Relaxed structures: Fm-3m Ag(100) on Fm-3m CaS(100)

2 cells of Ag(100) on 1 of CaS(100), with [010] along [011]; the film is strained by −1.6% and −1.6% in the plane and +2.1% along its normal. The learned potential PET-MAD placed the film on the substrate, for up to three pairs of terminations. DFT then relaxed up to 6 Å on each side of the interface, with the rest of the substrate held and the rest of the film rigid, and the same atoms of each slab alone.

The interface (Ag12Ca7S7), relaxed in r2SCAN+rVV10:
26
Lattice="4.0193 0 0 0 4.0193 0 0 0 44.8" pbc="T T F"
S 2.013 2.008 7.247
Ca 0.003 4.017 7.328
Ca 2.012 2.009 10.087
S 0.001 4.019 10.122
Ca 0 0 12.944
S 2.01 2.01 12.944
S 0 0 15.787
Ca 2.01 2.01 15.787
Ca 0 0 18.629
S 2.01 2.01 18.629
S 0.001 0.001 21.461
Ca 2.01 2.011 21.466
S 2.01 2.009 24.288
Ca 4.018 4.012 24.275
Ag 2.065 2.203 27.006
Ag 0.056 0.194 27.314
Ag 2.066 0.196 29.255
Ag 0.056 2.207 29.254
Ag 0.057 0.199 31.334
Ag 2.066 2.207 31.317
Ag 2.067 0.199 33.406
Ag 0.057 2.209 33.406
Ag 0.054 0.197 35.499
Ag 2.063 2.206 35.499
Ag 2.063 0.198 37.553
Ag 0.053 2.207 37.553

The strained slab of Fm-3m Ag(100) alone (Ag12), relaxed in r2SCAN+rVV10:
12
Lattice="4.0193 0 0 0 4.0193 0 0 0 24" pbc="T T F"
Ag 0.057 0.209 6.811
Ag 2.067 2.219 6.811
Ag 2.067 0.209 8.865
Ag 0.057 2.218 8.865
Ag 0.059 0.209 10.958
Ag 2.069 2.219 10.958
Ag 2.07 0.21 13.042
Ag 0.06 2.219 13.042
Ag 0.057 0.207 15.135
Ag 2.067 2.217 15.135
Ag 2.066 0.208 17.189
Ag 0.057 2.218 17.189
